Relaxed point defects in C2ON2 (P63/m)

Each is one defect in a periodic cell, named by the atoms that it adds and removes. Nearby atoms may have rearranged, and its site needn't be the most stable one. Unless it was free, the lattice is the bulk crystal's, which may come from another functional.

One C vacancy (C35N36O18, charge +2), loosely relaxed in r2SCAN+rVV10:
89
Lattice="9.0531 0 -5.3424 -4.5266 7.8403 -5.3424 4.5266 7.8403 5.3424" pbc="T T T"
N 5.31 6.134 -9.317
N 5.64 9.352 -9.328
O 6.332 11.08 -6.832
N 3.75 5.229 -6.676
N 3.438 6.315 -6.689
N 6.338 7.67 -6.651
O 0.735 7.783 -6.659
N 7.13 8.477 -6.66
C 0.386 8.964 -6.667
N 3.706 9.492 -6.678
N 2.61 9.772 -6.69
C 7.541 10.803 -6.747
C 5.536 3.683 -6.611
O 6.403 4.566 -6.513
O 7.182 12.438 -4.05
N 7.099 0.272 -4.019
N 9.828 2.589 -3.989
C 0.412 3.881 -3.981
C 9.539 3.889 -3.991
O 8.225 4.14 -3.98
O 2.673 4.602 -3.975
C 1.469 4.883 -3.98
C 7.812 5.408 -3.998
C -1.366 5.546 -3.974
N 6.495 5.58 -4.006
N -2.649 5.849 -3.975
N 5.437 5.978 -4.034
C 10.07 6.236 -4.014
C 0.964 6.251 -3.97
C 8.669 6.603 -4.019
C -0.434 6.665 -3.969
N 1.873 7.205 -3.969
O 8.191 7.728 -4.03
O -0.79 7.849 -3.962
N 2.675 8.003 -3.97
N 5.579 9.39 -4.03
N 5.278 10.48 -4.035
O 2.626 11.119 -4.04
C 4.913 11.746 -4.04
C 3.48 12.01 -4.038
C 5.984 12.733 -4.038
C 3.158 13.431 -4.037
C 5.497 14.107 -4.034
N 6.387 15.073 -4.027
O 6.391 4.552 -1.498
O 9.777 7.808 -1.46
C 5.856 2.242 -1.361
C 5.534 3.662 -1.39
N 6.321 7.691 -1.386
N 7.123 8.488 -1.389
C 9.432 8.994 -1.393
C 8.044 9.431 -1.384
C 7.561 10.81 -1.358
C 0.988 11.555 -1.354
C -0.456 11.803 -1.382
N -0.818 13.071 -1.364
N 2.602 0.613 -1.311
C 3.52 1.563 -1.296
C 3.034 2.934 -1.253
C 4.103 3.927 -1.31
N 3.74 5.196 -1.325
N 3.442 6.286 -1.334
C 0.384 9.016 -1.277
C -1.015 9.435 -1.325
N 3.7 9.557 -1.343
N 2.603 9.829 -1.331
N 11.663 9.789 -1.326
C 1.318 10.134 -1.328
C 10.384 10.101 -1.313
O 6.366 11.112 -1.349
C 8.638 11.799 -1.331
O 1.83 12.454 -1.336
O 1.83 3.227 -1.183
O 0.742 7.833 -1.212
O 2.743 4.575 1.323
C 1.562 4.892 1.327
N 6.405 5.906 1.308
N 5.309 6.18 1.31
C 8.627 6.699 1.31
N 1.906 7.224 1.331
O 8.287 7.885 1.308
N 2.702 8.02 1.34
N 5.61 9.366 1.34
N 5.311 10.457 1.35
O 2.659 11.068 1.362
C 3.502 11.971 1.362
N 3.447 6.33 4.006
N 6.34 7.645 4.009
N 3.709 9.516 4.007

One C vacancy (C35N36O18, charge +1, atomic moments summing to 0.7 μB), loosely relaxed in r2SCAN+rVV10:
89
Lattice="9.0531 0 -5.3424 -4.5266 7.8403 -5.3424 4.5266 7.8403 5.3424" pbc="T T T"
N 5.314 6.141 -9.312
N 5.6 9.356 -9.338
O 6.349 11.107 -6.764
N 3.762 5.219 -6.673
N 3.449 6.305 -6.684
N 6.355 7.682 -6.655
O 0.728 7.775 -6.663
N 7.142 8.495 -6.661
C 0.386 8.959 -6.668
N 3.711 9.475 -6.679
N 2.614 9.755 -6.688
C 7.552 10.817 -6.71
C 5.543 3.673 -6.618
O 6.418 4.545 -6.525
O 2.615 11.116 -4.058
N 7.088 0.273 -4.013
N 9.792 2.601 -3.997
C 0.402 3.881 -3.984
C 9.502 3.886 -4.001
O 8.178 4.158 -3.992
O 2.67 4.591 -3.988
C 1.467 4.876 -3.984
C 7.796 5.449 -4.001
C -1.364 5.548 -3.969
N 6.494 5.649 -4.006
N -2.644 5.855 -3.969
N 5.425 6.032 -4.016
C 0.962 6.244 -3.972
C 10.072 6.232 -4.015
C 8.675 6.62 -4.012
C -0.433 6.67 -3.972
N 1.869 7.197 -3.974
O 8.225 7.76 -4.017
O -0.789 7.853 -3.971
N 2.667 8 -3.975
N 5.576 9.391 -4.03
N 5.27 10.48 -4.034
C 4.906 11.745 -4.037
C 3.47 12.006 -4.045
O 7.18 12.437 -4.029
C 5.981 12.731 -4.03
C 3.151 13.431 -4.041
C 5.491 14.106 -4.031
N 6.378 15.071 -4.022
O 6.412 4.537 -1.487
C 5.863 2.231 -1.361
C 5.549 3.654 -1.394
N 6.321 7.688 -1.38
O 9.77 7.793 -1.429
N 7.121 8.488 -1.38
C 9.429 8.98 -1.38
C 8.044 9.427 -1.376
C 7.563 10.807 -1.356
O 6.37 11.112 -1.354
N 2.604 0.622 -1.318
C 3.524 1.566 -1.311
C 3.041 2.939 -1.292
C 4.119 3.924 -1.333
N 3.762 5.192 -1.343
N 3.458 6.282 -1.346
C 0.393 9.014 -1.297
C -1.002 9.447 -1.322
N 3.706 9.552 -1.349
N 2.608 9.822 -1.338
N 11.658 9.77 -1.327
C 1.327 10.13 -1.331
C 10.381 10.087 -1.315
C 1.008 11.553 -1.339
C -0.432 11.804 -1.349
C 8.645 11.79 -1.332
O 1.856 12.448 -1.338
N -0.793 13.069 -1.339
O 1.842 3.241 -1.244
O 0.741 7.829 -1.244
O 2.714 4.549 1.325
C 1.531 4.875 1.331
N 6.401 5.906 1.306
N 5.304 6.183 1.312
C 8.62 6.702 1.308
N 1.917 7.206 1.326
O 8.28 7.889 1.308
N 2.711 8.006 1.33
N 5.602 9.369 1.339
N 5.3 10.459 1.348
O 2.643 11.069 1.379
C 3.491 11.968 1.369
N 3.454 6.325 4.02
N 6.335 7.659 4.011
N 3.704 9.498 4.011

One O vacancy (C36N36O17, charge +1, atomic moments summing to 0.6 μB), relaxed in r2SCAN+rVV10:
89
Lattice="9.0531 0 -5.3424 -4.5266 7.8403 -5.3424 4.5266 7.8403 5.3424" pbc="T T T"
N 5.318 6.135 -9.306
N 5.62 9.4 -9.342
O 6.389 11.115 -6.754
N 3.786 5.207 -6.656
N 3.479 6.295 -6.672
N 6.399 7.683 -6.696
O 0.744 7.764 -6.67
N 7.18 8.503 -6.694
C 0.401 8.947 -6.686
N 3.728 9.474 -6.704
N 2.63 9.75 -6.719
C 7.592 10.827 -6.71
C 5.56 3.655 -6.569
O 6.433 4.528 -6.451
O 2.625 11.106 -4.085
C 3.481 11.996 -4.057
N 7.119 0.243 -3.999
N 9.777 2.622 -4
C 0.412 3.883 -3.979
C 9.429 3.911 -4.004
C 8.123 4.304 -4.003
O 2.678 4.602 -3.994
C 1.473 4.882 -3.989
C -1.36 5.547 -3.963
C 7.702 5.602 -4.009
N -2.64 5.85 -3.963
N 6.406 5.921 -4.011
C 0.967 6.249 -3.986
N 5.347 6.3 -4.014
C 10.047 6.278 -4.016
C -0.429 6.67 -3.983
C 8.668 6.739 -4.014
N 1.868 7.208 -3.992
O -0.789 7.851 -3.992
O 8.298 7.906 -4.017
N 2.656 8.02 -3.995
N 5.589 9.382 -4.036
N 5.281 10.471 -4.036
C 4.916 11.734 -4.036
O 7.19 12.428 -4.012
C 5.992 12.72 -4.018
C 3.161 13.42 -4.043
C 5.5 14.095 -4.017
N 6.391 15.057 -4.007
O 6.426 4.521 -1.568
C 5.877 2.219 -1.393
C 5.562 3.64 -1.443
C 4.137 3.915 -1.353
N 3.779 5.183 -1.358
N 3.472 6.271 -1.352
O 9.777 7.78 -1.391
N 3.742 9.542 -1.352
N 2.619 0.612 -1.321
C 3.54 1.555 -1.323
C 3.059 2.929 -1.3
N 6.341 7.672 -1.344
O 0.774 7.836 -1.285
N 7.134 8.479 -1.343
C 0.428 9.022 -1.321
C 9.439 8.967 -1.343
C 8.054 9.419 -1.339
C -0.967 9.455 -1.345
N 2.646 9.822 -1.342
N 11.673 9.752 -1.295
C 1.367 10.134 -1.337
C 10.395 10.069 -1.279
C 7.579 10.8 -1.337
O 6.385 11.105 -1.347
C 1.046 11.557 -1.336
C -0.392 11.816 -1.342
C 8.665 11.778 -1.308
O 1.897 12.45 -1.332
N -0.757 13.079 -1.33
O 1.862 3.231 -1.246
O 2.67 4.583 1.326
C 1.493 4.915 1.33
N 6.408 5.888 1.307
N 5.308 6.151 1.316
C 8.63 6.69 1.32
N 1.923 7.224 1.327
O 8.289 7.877 1.325
N 2.728 8.012 1.331
N 5.615 9.372 1.354
N 5.314 10.462 1.359
O 2.655 11.068 1.405
C 3.5 11.968 1.383
N 3.468 6.329 4.025
N 6.347 7.652 4.016
N 3.718 9.477 4.034

One N vacancy (C36N35O18, charge +1), loosely relaxed in r2SCAN+rVV10:
89
Lattice="9.0531 0 -5.3424 -4.5266 7.8403 -5.3424 4.5266 7.8403 5.3424" pbc="T T T"
N 2.774 7.927 -9.368
N 5.278 6.162 -9.343
O 6.302 11.096 -6.788
O 0.677 7.685 -6.656
N 6.373 7.674 -6.689
N 7.143 8.5 -6.692
C 0.384 8.876 -6.692
N 2.672 9.57 -6.68
C 7.511 10.827 -6.746
C 5.612 3.727 -6.556
C 4.189 4.045 -6.605
N 3.863 5.316 -6.568
N 3.738 9.209 -6.639
O 6.505 4.574 -6.467
N 3.545 6.4 -6.538
N 9.967 2.574 -4.161
N -3.326 9.323 -4.209
O 2.582 11.166 -4.161
C 3.461 12.036 -4.094
C 3.168 13.468 -4.085
C 9.518 3.809 -4.04
C 0.377 3.94 -3.999
O 2.647 4.648 -3.985
C 1.444 4.931 -3.992
C -1.391 5.612 -3.993
N -2.672 5.911 -3.999
C 9.803 6.23 -4.004
C 0.939 6.299 -3.978
C -0.455 6.726 -4
N 1.841 7.253 -3.961
O -0.797 7.914 -4.027
N 5.485 9.373 -4.046
N 5.219 10.472 -4.047
C 4.886 11.747 -4.045
O 7.175 12.395 -4.043
C 5.983 12.71 -4.039
C 5.515 14.095 -4.048
N 6.458 15.011 -4.037
O 7.291 3.012 -3.874
O 7.862 7.607 -3.948
N 2.62 8.074 -3.939
C 8.116 3.914 -3.757
C 8.39 6.519 -3.825
C 7.691 5.28 -3.284
N 6.865 5.473 -2.324
C 4.334 3.906 -1.558
O 6.787 4.19 -1.58
N 4.03 5.202 -1.571
C 3.167 2.973 -1.459
C 5.667 3.475 -1.523
N 3.629 6.254 -1.545
N 2.593 0.68 -1.41
C 3.565 1.578 -1.395
C 5.922 2.1 -1.366
O 2.006 3.365 -1.426
O 9.688 7.854 -1.424
C 9.398 9.056 -1.355
N 2.59 9.916 -1.353
C 1.304 10.192 -1.369
C 0.957 11.608 -1.399
C -0.486 11.832 -1.419
O 1.794 12.515 -1.41
N -0.868 13.091 -1.433
O 0.748 7.881 -1.315
N 6.17 7.963 -1.298
N 7.053 8.667 -1.316
C 0.383 9.062 -1.344
C -1.016 9.471 -1.347
C 8.03 9.551 -1.334
N 3.7 9.7 -1.34
N 11.658 9.778 -1.327
C 10.39 10.126 -1.287
C 7.601 10.945 -1.31
O 6.416 11.288 -1.322
O 2.618 4.784 1.106
N 6.421 5.96 1.244
N 5.324 6.244 1.229
N 2.334 8.095 1.233
C 1.405 4.922 1.252
C 8.662 6.724 1.296
N 1.575 7.262 1.267
O 8.339 7.916 1.327
N 5.551 9.422 1.327
N 5.266 10.517 1.333
O 2.617 11.137 1.359
C 3.464 12.032 1.352
N 3.35 6.34 3.894
N 6.311 7.734 3.916
N 3.703 9.511 3.977

One N vacancy (C36N35O18, charge -1), loosely relaxed in r2SCAN+rVV10:
89
Lattice="9.0531 0 -5.3424 -4.5266 7.8403 -5.3424 4.5266 7.8403 5.3424" pbc="T T T"
N 5.317 6.185 -9.337
N 2.649 8.028 -9.305
N 6.306 7.766 -6.797
N 7.104 8.566 -6.764
N 3.713 9.535 -6.784
C 5.593 3.691 -6.676
O 6.437 4.592 -6.705
N 3.784 5.208 -6.67
N 3.472 6.295 -6.668
O 0.726 7.876 -6.652
C 0.392 9.067 -6.653
N 2.623 9.832 -6.725
C 7.565 10.874 -6.653
O 6.38 11.192 -6.564
O 2.637 4.518 -4.064
N 9.804 2.494 -4.01
O 7.079 3.284 -3.999
C 9.478 3.695 -4.009
C 0.361 3.843 -4.033
C 7.985 4.112 -4.006
C 1.442 4.823 -4.046
C -1.376 5.541 -4.015
C 7.705 5.556 -4.017
N -2.648 5.875 -4.004
N 5.292 5.939 -4.023
N 6.431 5.899 -4.02
C 0.966 6.2 -4.038
C 10.047 6.197 -4.018
C -0.423 6.648 -4.024
C 8.664 6.637 -4.023
N 1.887 7.138 -4.043
O -0.759 7.833 -4.021
O 8.335 7.834 -4.027
N 2.684 7.942 -4.043
N 5.61 9.36 -4.019
N 5.315 10.452 -4.002
O 2.664 11.064 -4
C 4.946 11.715 -3.982
C 3.511 11.963 -3.991
O 7.209 12.436 -3.965
C 6.006 12.716 -3.972
C 3.178 13.382 -3.985
C 5.501 14.081 -3.969
N 6.403 15.042 -3.965
C 3.052 3.057 -1.357
O 1.864 3.367 -1.437
N 3.793 5.295 -1.355
N 3.48 6.383 -1.37
N 6.41 7.674 -1.38
O 0.702 7.849 -1.408
N 7.208 8.476 -1.36
C 0.364 9.036 -1.384
C -1.018 9.495 -1.379
N 2.596 9.804 -1.351
C 1.325 10.137 -1.358
C 3.532 1.68 -1.294
C 5.872 2.325 -1.335
C 5.574 3.749 -1.317
C 4.144 4.03 -1.336
O 6.441 4.63 -1.29
O 9.862 7.816 -1.292
C 9.515 9.001 -1.314
C 8.118 9.425 -1.341
N 3.693 9.526 -1.345
N 11.731 9.802 -1.261
C 10.448 10.116 -1.306
C 7.617 10.793 -1.337
O 6.414 11.076 -1.345
C 1.029 11.564 -1.345
C -0.396 11.848 -1.33
C 8.681 11.787 -1.329
O 1.9 12.442 -1.339
N -0.741 13.116 -1.306
N 2.608 0.748 -1.247
N -0.757 1.676 -1.204
O 2.693 4.563 1.348
C 1.49 4.812 1.338
N 1.907 7.146 1.332
N 2.812 7.837 1.344
N 5.548 9.327 1.334
N 5.244 10.417 1.322
O 2.596 11.071 1.328
C 3.457 11.957 1.323
N 6.426 5.844 1.36
N 5.324 6.098 1.365
C 8.634 6.664 1.362
O 8.273 7.845 1.357
N 3.485 6.367 4.052
N 6.339 7.785 4.134

One interstitial C atom (C37N36O18, charge +2), loosely relaxed in r2SCAN+rVV10:
91
Lattice="9.0531 0 -5.3424 -4.5266 7.8403 -5.3424 4.5266 7.8403 5.3424" pbc="T T T"
N 2.968 7.784 -9.341
N 5.604 9.73 -9.29
N 7.221 8.549 -6.763
C 7.593 10.875 -6.785
O 6.384 11.153 -6.816
N 6.462 7.708 -6.75
N 2.522 9.403 -6.737
C 0.237 8.679 -6.585
N 3.595 9.071 -6.642
N 3.762 5.183 -6.543
N 3.426 6.262 -6.535
O 0.562 7.503 -6.512
C 5.533 3.625 -6.438
O 6.399 4.486 -6.212
O 2.594 11.27 -4.49
C 3.487 12.1 -4.267
N 5.227 10.495 -4.153
O 8.488 8.276 -4.072
N 5.577 9.42 -4.138
C 4.896 11.765 -4.138
N 5.445 6.676 -4.03
C 8.811 7.097 -4.03
O 7.195 12.349 -4.016
C 6.016 12.699 -4.042
C 5.587 14.096 -4.009
N 6.574 14.964 -3.993
O 6.993 2.583 -3.868
N 9.747 2.945 -3.894
C 0.43 3.797 -3.937
C 9.438 4.25 -3.917
O 2.68 4.549 -3.933
C 1.468 4.817 -3.929
C -1.375 5.425 -3.89
N -2.663 5.696 -3.87
C 7.809 6.013 -3.865
C 0.943 6.172 -3.901
N 6.518 6.348 -3.934
C -0.467 6.563 -3.909
N 1.816 7.154 -3.919
O -0.844 7.738 -3.936
N 2.548 8.018 -3.935
N 9.811 13.772 -3.846
C 8.126 4.666 -3.734
C 7.119 3.653 -3.36
O 6.373 4.103 -2.261
C 5.447 3.234 -1.746
N 3.869 4.981 -1.565
C 5.769 1.909 -1.452
C 4.148 3.679 -1.515
N 3.54 6.056 -1.51
N 3.754 9.631 -1.457
O 9.736 7.763 -1.386
O 0.821 7.92 -1.357
C 0.46 9.101 -1.41
C -0.941 9.516 -1.437
N 2.662 9.93 -1.447
C 1.379 10.231 -1.443
C 1.041 11.648 -1.424
C -0.403 11.875 -1.429
O 1.882 12.552 -1.413
N -0.802 13.128 -1.417
C 3.004 2.756 -1.258
N 6.368 7.613 -1.293
N 7.116 8.464 -1.302
C 9.412 8.953 -1.312
C 8.023 9.408 -1.297
N 11.646 9.72 -1.261
C 7.55 10.79 -1.303
O 6.362 11.104 -1.338
C 3.415 1.369 -1.184
O 1.85 3.165 -1.174
C 10.37 10.048 -1.23
C 8.644 11.758 -1.227
N 2.432 0.48 -1.122
N 1.579 15.424 -1.089
O 2.691 4.784 1.145
C 1.537 5.183 1.249
C 7.755 5.691 1.22
C 1.107 6.566 1.242
N 2.097 7.45 1.184
N 2.977 8.153 1.16
N 6.486 6.037 1.283
N 5.388 6.304 1.342
C 8.748 6.758 1.342
O 8.456 7.956 1.434
N 5.744 9.322 1.384
N 5.371 10.389 1.391
O 2.679 10.945 1.408
C 3.515 11.856 1.418
N 3.372 6.363 3.931
N 3.689 9.447 4.046

One interstitial C atom (C37N36O18, charge -2), loosely relaxed in r2SCAN+rVV10:
91
Lattice="9.0531 0 -5.3424 -4.5266 7.8403 -5.3424 4.5266 7.8403 5.3424" pbc="T T T"
N 2.776 8.09 -9.384
N 5.374 6.314 -9.253
N 4.111 9.714 -6.829
N 3.652 5.271 -6.686
N 3.265 6.332 -6.742
C 7.668 10.907 -6.664
O 6.48 11.242 -6.66
C 5.48 3.763 -6.64
O 6.328 4.661 -6.61
O 0.045 7.008 -6.559
N 6.377 7.802 -6.609
N 7.184 8.597 -6.629
N 3.024 10.007 -6.625
C 0.109 8.226 -6.33
C 1.758 10.117 -6.28
C 1.252 8.856 -5.712
N 2.087 8.286 -4.831
N 2.083 7.143 -4.256
N 9.814 2.631 -4.068
C 1.036 6.275 -4.078
N -3.379 9.409 -4.118
N 5.472 9.455 -4.082
O 7.136 3.249 -4.045
C 9.419 3.888 -4.021
C 7.985 4.145 -4.018
O 2.63 4.505 -3.993
C 1.446 4.894 -3.974
C 7.655 5.564 -3.992
N 6.373 5.88 -3.991
N 5.281 6.17 -3.994
C 9.985 6.254 -3.979
C 8.59 6.678 -3.983
O 8.233 7.862 -3.975
N 5.278 10.57 -4.032
C 4.959 11.846 -4.016
C 3.532 12.144 -3.977
O 7.238 12.498 -4.021
C 6.042 12.813 -4.025
C 3.224 13.57 -4.027
C 5.577 14.194 -4.044
N 6.503 15.127 -4.044
C 0.345 3.902 -3.917
C -1.345 5.59 -3.918
N -2.599 5.95 -3.914
C -0.333 6.676 -3.939
O 2.67 11.268 -3.905
O -0.698 7.868 -3.836
N 2.361 0.526 -1.409
O 6.401 4.582 -1.379
N 6.354 7.695 -1.356
O 9.783 7.886 -1.361
N 7.127 8.524 -1.35
N 3.743 9.417 -1.411
N 2.673 9.782 -1.377
N 11.633 9.888 -1.352
O 6.318 11.125 -1.373
C 3.448 1.254 -1.25
O 1.983 3.072 -1.271
N 3.431 5.976 -1.305
C 0.446 9.055 -1.285
C 9.422 9.068 -1.342
C -0.936 9.524 -1.303
C 8.024 9.482 -1.342
C 1.413 10.15 -1.342
C 10.352 10.185 -1.327
C 7.521 10.852 -1.338
C 1.138 11.582 -1.337
C -0.288 11.872 -1.337
C 8.577 11.853 -1.311
O 2.007 12.457 -1.329
N -0.669 13.13 -1.336
C 3.164 2.682 -1.204
C 5.7 3.57 -1.161
N 3.796 4.909 -1.232
O 0.767 7.87 -1.206
C 4.242 3.662 -1.142
N 6.472 6.029 1.318
N 5.354 6.217 1.321
C 8.716 6.816 1.303
O 8.399 8.009 1.283
N 5.587 9.406 1.336
O 2.631 4.601 1.372
C 1.431 4.883 1.356
N 1.845 7.2 1.363
N 2.652 7.995 1.363
N 5.227 10.484 1.387
O 2.569 11.127 1.39
C 3.448 12.008 1.41
N 6.05 7.597 3.889
N 3.42 6.336 4.005
N 3.685 9.636 3.967

One interstitial C atom (C37N36O18, charge +1, atomic moments summing to 0.6 μB), loosely relaxed in r2SCAN+rVV10:
91
Lattice="9.0531 0 -5.3424 -4.5266 7.8403 -5.3424 4.5266 7.8403 5.3424" pbc="T T T"
N 2.981 7.753 -9.35
N 5.652 9.729 -9.308
N 5.289 5.95 -9.189
N 7.211 8.55 -6.754
N 2.492 9.419 -6.757
C 7.598 10.877 -6.765
O 6.394 11.163 -6.765
N 6.45 7.713 -6.742
N 3.754 5.182 -6.559
C 0.221 8.704 -6.599
N 3.563 9.092 -6.61
C 5.545 3.646 -6.488
N 3.414 6.26 -6.544
O 0.546 7.525 -6.509
O 6.408 4.522 -6.343
O 2.595 11.244 -4.423
C 3.488 12.082 -4.238
N 5.587 9.412 -4.13
N 5.238 10.486 -4.139
C 4.898 11.755 -4.124
C 3.226 13.514 -4.113
N 9.805 2.958 -3.959
C 9.468 4.238 -3.981
O 2.667 4.528 -3.963
N 5.448 6.642 -3.993
C 8.805 7.093 -3.975
O 8.499 8.283 -4.041
O 7.195 12.353 -4.01
C 6.012 12.695 -4.039
C 5.582 14.09 -4.009
N 6.573 14.956 -3.999
C 0.412 3.793 -3.949
C 1.46 4.805 -3.945
C -1.373 5.437 -3.894
N -2.659 5.715 -3.871
C 0.948 6.165 -3.907
N 6.544 6.355 -3.907
C -0.457 6.568 -3.907
N 1.827 7.142 -3.923
O -0.829 7.744 -3.925
N 2.559 8.004 -3.936
O 7.125 2.514 -3.758
C 7.818 6.023 -3.788
C 8.143 4.647 -3.678
C 7.177 3.652 -3.343
O 6.259 4.132 -2.355
C 5.405 3.254 -1.811
N 3.831 4.985 -1.566
C 5.741 1.926 -1.503
C 4.104 3.689 -1.516
N 3.566 6.082 -1.545
N 3.751 9.617 -1.457
O 0.813 7.915 -1.373
C 0.451 9.095 -1.409
C -0.947 9.514 -1.426
N 2.659 9.915 -1.448
C 1.379 10.22 -1.44
C 1.047 11.638 -1.425
C -0.392 11.876 -1.426
O 1.895 12.538 -1.415
N -0.787 13.13 -1.423
C 2.97 2.771 -1.281
N 6.392 7.608 -1.272
O 9.756 7.772 -1.324
N 7.134 8.464 -1.281
C 9.426 8.961 -1.283
C 8.036 9.414 -1.278
N 11.649 9.736 -1.259
C 7.555 10.79 -1.296
O 6.362 11.095 -1.333
C 3.392 1.383 -1.192
O 1.806 3.16 -1.235
C 10.374 10.063 -1.23
C 8.644 11.761 -1.241
N 2.421 0.488 -1.12
N 1.572 15.427 -1.076
O 2.71 4.816 1.108
C 1.536 5.177 1.223
N 2.089 7.448 1.201
N 2.973 8.149 1.159
N 6.484 6.019 1.292
C 1.107 6.568 1.27
C 8.742 6.744 1.342
N 5.389 6.298 1.354
O 8.44 7.939 1.427
N 5.722 9.316 1.38
N 5.347 10.383 1.382
O 2.659 10.96 1.401
C 3.501 11.864 1.412
N 3.38 6.363 3.915
N 3.689 9.448 4.045

One interstitial C atom (C37N36O18, charge -1, atomic moments summing to 0.7 μB), loosely relaxed in r2SCAN+rVV10:
91
Lattice="9.0531 0 -5.3424 -4.5266 7.8403 -5.3424 4.5266 7.8403 5.3424" pbc="T T T"
N 2.766 8.09 -9.351
N 5.363 6.31 -9.278
N 3.305 6.332 -6.751
N 4.131 9.79 -6.783
N 3.661 5.263 -6.696
C 7.677 10.901 -6.663
O 6.486 11.224 -6.659
C 5.485 3.76 -6.641
O 6.329 4.662 -6.616
O 0.034 7.013 -6.577
N 6.41 7.784 -6.625
N 7.208 8.585 -6.637
N 3.037 10.031 -6.576
C 0.073 8.23 -6.356
C 1.757 10.129 -6.295
C 1.231 8.873 -5.744
N 2.007 8.292 -4.843
N 2.005 7.099 -4.388
N 9.83 2.642 -4.06
C 1.008 6.256 -4.07
N -3.391 9.411 -4.097
O 7.154 3.246 -4.03
C 9.432 3.896 -4.022
C 7.995 4.149 -4.016
O 2.627 4.501 -3.985
C 1.443 4.87 -3.963
C 7.661 5.567 -3.996
N 6.378 5.876 -3.996
N 5.287 6.168 -4.001
C 9.992 6.265 -3.985
C 8.595 6.683 -3.989
O 8.237 7.866 -3.986
N 5.537 9.462 -4.025
N 5.307 10.57 -4.004
C 4.97 11.841 -4
C 3.539 12.116 -3.962
O 7.247 12.512 -4.021
C 6.049 12.813 -4.025
C 3.231 13.541 -4.023
C 5.573 14.191 -4.041
N 6.488 15.133 -4.027
C 0.348 3.883 -3.908
C -1.358 5.582 -3.886
N -2.615 5.942 -3.909
C -0.366 6.675 -3.91
O 2.685 11.231 -3.889
O -0.725 7.866 -3.834
N 2.337 0.53 -1.414
O 6.393 4.589 -1.377
N 6.355 7.687 -1.361
O 9.787 7.876 -1.356
N 7.128 8.513 -1.35
N 3.766 9.435 -1.389
N 2.697 9.804 -1.358
O 6.318 11.119 -1.353
C 3.427 1.258 -1.269
O 1.968 3.079 -1.29
N 3.795 4.92 -1.266
N 3.451 5.993 -1.34
C 0.467 9.068 -1.288
C 9.42 9.056 -1.337
C -0.92 9.52 -1.305
C 8.024 9.475 -1.338
N 11.624 9.886 -1.335
C 1.434 10.164 -1.328
C 10.343 10.179 -1.317
C 7.522 10.845 -1.331
C 1.141 11.592 -1.319
C 8.581 11.844 -1.316
C -0.288 11.872 -1.328
O 1.998 12.48 -1.308
N -0.682 13.126 -1.324
C 3.149 2.693 -1.235
C 5.688 3.581 -1.179
C 4.23 3.667 -1.175
O 0.8 7.884 -1.236
C 1.44 4.896 1.348
N 6.477 5.993 1.31
N 5.367 6.213 1.299
C 8.708 6.801 1.303
O 8.377 7.989 1.287
N 5.576 9.385 1.318
O 2.642 4.62 1.36
N 1.848 7.215 1.357
N 2.653 8.01 1.356
N 5.234 10.465 1.383
O 2.578 11.12 1.403
C 3.451 12.001 1.43
N 5.999 7.641 3.867
N 3.441 6.342 4.022
N 3.673 9.635 3.989

One interstitial O atom (C36N36O19, charge +2), loosely relaxed in r2SCAN+rVV10:
91
Lattice="9.0531 0 -5.3424 -4.5266 7.8403 -5.3424 4.5266 7.8403 5.3424" pbc="T T T"
N 5.477 9.325 -9.408
N 2.658 7.946 -9.26
O 0.775 7.791 -6.695
N 6.093 7.781 -6.66
C 0.388 8.965 -6.707
N 3.685 9.637 -6.65
N 2.576 9.848 -6.664
C 7.565 10.628 -6.664
O 6.372 10.937 -6.678
N 7.506 2.584 -6.644
C 5.7 4.233 -6.648
C 4.248 4.298 -6.641
O 6.474 5.196 -6.646
N 3.726 5.512 -6.617
N 3.362 6.58 -6.596
N 7.059 8.367 -6.65
C -1.49 5.547 -4.054
N -2.769 5.87 -4.09
N 9.73 14.037 -4.126
N 9.739 2.583 -4.039
O 7.125 3.319 -4.027
C 0.271 3.856 -4.042
C 9.429 3.865 -3.997
C 8.01 4.186 -3.982
O 2.547 4.561 -4.021
C 1.348 4.847 -4.039
C 0.849 6.217 -4.03
C -0.54 6.658 -4.026
N 1.771 7.162 -3.991
O -0.877 7.843 -4.019
N 2.576 7.954 -3.953
N 5.339 10.351 -3.953
O 2.691 10.978 -4.014
C 4.97 11.616 -3.971
C 3.535 11.877 -3.997
O 7.234 12.33 -3.959
C 6.031 12.611 -3.977
C 3.201 13.296 -4.013
C 5.534 13.982 -4.005
N 6.429 14.947 -3.964
C 7.731 5.613 -3.899
N 6.457 5.96 -3.858
C 10.094 6.195 -3.934
C 8.719 6.679 -3.878
N 5.645 9.263 -3.932
N 5.36 6.227 -3.832
O 8.425 7.878 -3.801
N 2.675 0.48 -1.419
C 3.506 1.501 -1.395
C 2.957 2.848 -1.376
O 1.742 3.088 -1.372
C 3.984 3.881 -1.36
N 3.593 5.14 -1.351
N 12.2 5.992 -1.367
N 3.724 9.382 -1.354
N 2.037 15.227 -1.441
C 5.81 2.269 -1.339
C 5.426 3.675 -1.337
O 6.245 4.599 -1.319
N 3.32 6.237 -1.343
O 0.69 7.605 -1.292
O 10.571 8.441 -1.298
N 7.678 8.658 -1.284
C 0.365 8.799 -1.3
N 12.288 9.214 -1.277
C -1.014 9.251 -1.296
C 9.908 9.532 -1.316
N 2.612 9.591 -1.334
C 8.51 9.697 -1.306
C 1.33 9.895 -1.316
C 10.722 10.713 -1.325
C 7.837 11.025 -1.308
O 6.615 11.121 -1.301
C 1.021 11.327 -1.326
C -0.403 11.601 -1.329
O 1.886 12.206 -1.341
N -0.83 12.844 -1.35
N 6.87 7.875 -1.243
O 8.321 7.751 1.21
O 2.673 4.471 1.313
N 6.446 5.772 1.31
N 5.353 6.055 1.3
C 8.666 6.563 1.289
N 2.779 7.917 1.322
N 5.518 9.354 1.321
N 5.17 10.43 1.316
C 3.37 11.973 1.329
C 1.489 4.807 1.358
N 1.979 7.119 1.362
O 2.51 11.078 1.404
O 4.15 8.464 4.1
